Relaxed surfaces of Pd2Se3 (Pmmn)

Miller indices refer to the conventional cell with roughly a = 6.0 Å, b = 6.1 Å, c = 7.0 Å. A slab's termination, or an adsorbate's site, needn't be the most stable one. Unless it was free, the lattice is the bulk crystal's, which may come from another functional.

A (100) slab (16 Pd and 24 Se atoms), relaxed in r2SCAN:
40
Lattice="9.2073 0 0 1.2314 9.1246 0 0 0 26.1407" pbc="T T F"
Se 6.247 1.952 6.624
Se 4.764 3.648 6.624
Se 2.889 8.561 7.243
Pd 9.073 0.084 8.639
Pd 3.291 6.7 8.639
Pd 7.054 2.355 8.763
Pd 5.271 4.395 8.763
Se 1.075 1.513 10.048
Se 4.869 7.707 10.048
Se 7.075 0.198 10.15
Se 8.771 3.368 10.218
Se 3.137 4.704 10.15
Se 6.505 5.961 10.218
Pd 7.062 2.245 11.582
Pd 5.164 4.417 11.582
Pd 3.172 6.779 11.571
Pd 10.368 9.081 11.571
Se 1.487 5.762 13.015
Se 9.135 7.547 13.015
Se 3.197 8.83 13.005
Se 5.475 1.2 13.125
Se 3.916 2.984 13.125
Se 7.185 4.268 13.136
Pd 7.16 2.217 14.57
Pd 5.149 4.518 14.57
Pd 3.074 6.808 14.558
Pd 10.383 8.98 14.558
Se 1.285 1.398 15.923
Se 4.783 7.93 15.923
Se 7.124 0.142 15.991
Se 3.087 4.76 15.991
Se 8.857 3.144 16.093
Se 6.295 6.075 16.093
Pd 3.067 6.917 17.378
Pd 1.283 8.957 17.378
Pd 7.279 2.137 17.502
Pd 5.086 4.646 17.502
Se 6.877 3.999 18.897
Se 2.259 6.514 19.517
Se 9.983 8.211 19.517

A (100) slab with C added as an adsorbate (1 C, 16 Pd and 24 Se atoms), relaxed in r2SCAN with the first 23 atoms held:
41
Lattice="9.2073 0 0 1.2314 9.1246 0 0 0 26.1407" pbc="T T F"
Se 6.247 1.952 5.374
Se 4.764 3.648 5.374
Se 2.889 8.561 5.993
Pd 9.073 0.084 7.389
Pd 3.291 6.7 7.389
Pd 7.054 2.355 7.513
Pd 5.271 4.395 7.513
Se 1.075 1.513 8.798
Se 4.869 7.707 8.798
Se 7.075 0.198 8.9
Se 3.137 4.704 8.9
Se 8.771 3.368 8.968
Se 6.505 5.961 8.968
Pd 7.062 2.245 10.332
Pd 5.164 4.417 10.332
Pd 3.172 6.779 10.321
Pd 10.368 9.081 10.321
Se 1.487 5.762 11.765
Se 9.135 7.547 11.765
Se 3.197 8.83 11.755
Se 5.475 1.2 11.875
Se 3.916 2.984 11.875
Se 7.185 4.268 11.886
Pd 10.361 9.103 13.197
Pd 7.194 2.233 13.335
Pd 5.122 4.628 13.286
Pd 3.065 6.812 13.298
Se 1.296 1.564 14.454
Se 8.938 3.317 14.681
Se 6.235 6.274 14.741
Se 3.115 4.684 14.777
Se 7.27 0.217 14.895
Se 4.505 7.901 14.953
Pd 0.247 0.047 16.074
Pd 7.285 2.298 16.246
Pd 5.164 4.531 16.209
Pd 2.802 6.666 16.208
C 5.65 2.891 17.096
Se 0.94 5.643 17.39
Se 6.822 4.01 18.036
Se 1.304 7.823 17.983

A (100) slab (16 Pd and 24 Se atoms), relaxed in r2SCAN with the first 23 atoms held:
40
Lattice="9.2073 0 0 1.2314 9.1246 0 0 0 26.1407" pbc="T T F"
Se 6.247 1.952 5.374
Se 4.764 3.648 5.374
Se 2.889 8.561 5.993
Pd 9.073 0.084 7.389
Pd 3.291 6.7 7.389
Pd 7.054 2.355 7.513
Pd 5.271 4.395 7.513
Se 1.075 1.513 8.798
Se 4.869 7.707 8.798
Se 7.075 0.198 8.9
Se 3.137 4.704 8.9
Se 8.771 3.368 8.968
Se 6.505 5.961 8.968
Pd 7.062 2.245 10.332
Pd 5.164 4.417 10.332
Pd 3.172 6.779 10.321
Pd 10.368 9.081 10.321
Se 1.487 5.762 11.765
Se 9.135 7.547 11.765
Se 3.197 8.83 11.755
Se 5.475 1.2 11.875
Se 3.916 2.984 11.875
Se 7.185 4.268 11.886
Pd 10.362 9.07 13.213
Pd 5.134 4.577 13.313
Pd 3.073 6.802 13.294
Pd 7.145 2.241 13.353
Se 1.262 1.581 14.469
Se 3.072 4.711 14.749
Se 7.259 0.184 14.842
Se 8.843 3.291 14.766
Se 6.217 6.111 14.888
Se 4.562 7.858 14.945
Pd 0.237 0.072 16.098
Pd 5.118 4.522 16.22
Pd 2.789 6.702 16.198
Pd 7.426 2.217 16.286
Se 0.894 5.686 17.339
Se 6.94 4.081 17.652
Se 1.305 7.836 17.995
